Relaxed crystal structures

ThNi2H2 (P6/mmm), relaxed in r2SCAN+rVV10:
{"group": "P6/mmm", "cell": {"a": 4.304, "c": 3.482}, "sites": [["Th", "1a", 0, 0, 0], ["Ni", "2d", "1/3", "2/3", 0.5], ["H", "2c", "1/3", "2/3", 0]]}

Th3Ni3Sb4 (I-43d), relaxed in r2SCAN+rVV10:
{"group": "I-43d", "cell": {"a": 9.578}, "sites": [["Th", "12a", 0.375, 0, 0.25], ["Ni", "12b", 0.875, 0, 0.25], ["Sb", "16c", 0.0804, 0.0804, 0.0804]]}

NiThTe (P-3m1), relaxed in r2SCAN+rVV10:
{"group": "P-3m1", "cell": {"a": 4.257, "c": 10.527}, "sites": [["Th", "2c", 0, 0, 0.1653], ["Ni", "2d", "1/3", "2/3", 0.0005], ["Te", "2d", "1/3", "2/3", 0.3495]]}

ThNi2Ge2 (I4/mmm), relaxed in r2SCAN+rVV10:
{"group": "I4/mmm", "cell": {"a": 4.154, "c": 9.614}, "sites": [["Th", "2a", 0, 0, 0], ["Ni", "4d", 0, 0.5, 0.25], ["Ge", "4e", 0, 0, 0.3668]]}

CsThNi4Ge4 (P4/mmm), relaxed in r2SCAN+rVV10:
{"group": "P4/mmm", "cell": {"a": 4.125, "c": 11.714}, "sites": [["Th", "1a", 0, 0, 0], ["Cs", "1d", 0.5, 0.5, 0.5], ["Ni", "4i", 0, 0.5, 0.2058], ["Ge", "2h", 0.5, 0.5, 0.111], ["Ge", "2g", 0, 0, 0.297]]}

ThNi (Cmcm), relaxed in r2SCAN+rVV10:
{"group": "Cmcm", "cell": {"a": 3.658, "b": 10.92, "c": 4.246}, "sites": [["Th", "4c", 0, 0.1363, 0.25], ["Ni", "4c", 0, 0.4227, 0.25]]}

CsLa2Th2Ni4 (Immm), relaxed in r2SCAN+rVV10:
{"group": "Immm", "cell": {"a": 3.748, "b": 31.567, "c": 4.169}, "sites": [["Cs", "2a", 0, 0, 0], ["La", "4g", 0, 0.3851, 0], ["Th", "4h", 0, 0.291, 0.5], ["Ni", "4g", 0, 0.1428, 0], ["Ni", "4h", 0, 0.196, 0.5]]}

KLa2Th2Ni4 (Immm), relaxed in r2SCAN+rVV10:
{"group": "Immm", "cell": {"a": 3.736, "b": 30.512, "c": 4.154}, "sites": [["K", "2a", 0, 0, 0], ["La", "4g", 0, 0.3909, 0], ["Th", "4h", 0, 0.2927, 0.5], ["Ni", "4g", 0, 0.1387, 0], ["Ni", "4h", 0, 0.1941, 0.5]]}
